Relaxed crystal structures

Zr3WN6 (Iba2), relaxed in r2SCANh:
{"group": "Iba2", "cell": {"a": 10.013, "b": 10.015, "c": 10.072}, "sites": [["W", "8c", 0.2508, -0.0095, 0.263], ["Zr", "8c", 0.4577, 0.747, 0.2387], ["Zr", "8c", 0.2526, 0.2113, 0.0047], ["Zr", "4a", 0, 0, 0.4585], ["Zr", "4b", 0, 0.5, 0.5456], ["N", "8c", 0.382, 0.924, 0.3772], ["N", "8c", 0.3825, 0.1399, 0.1556], ["N", "8c", 0.1622, 0.1295, 0.3788], ["N", "8c", 0.1086, 0.0978, 0.1106], ["N", "8c", 0.1244, 0.8673, 0.3266], ["N", "8c", 0.3299, 0.8749, 0.1162]]}
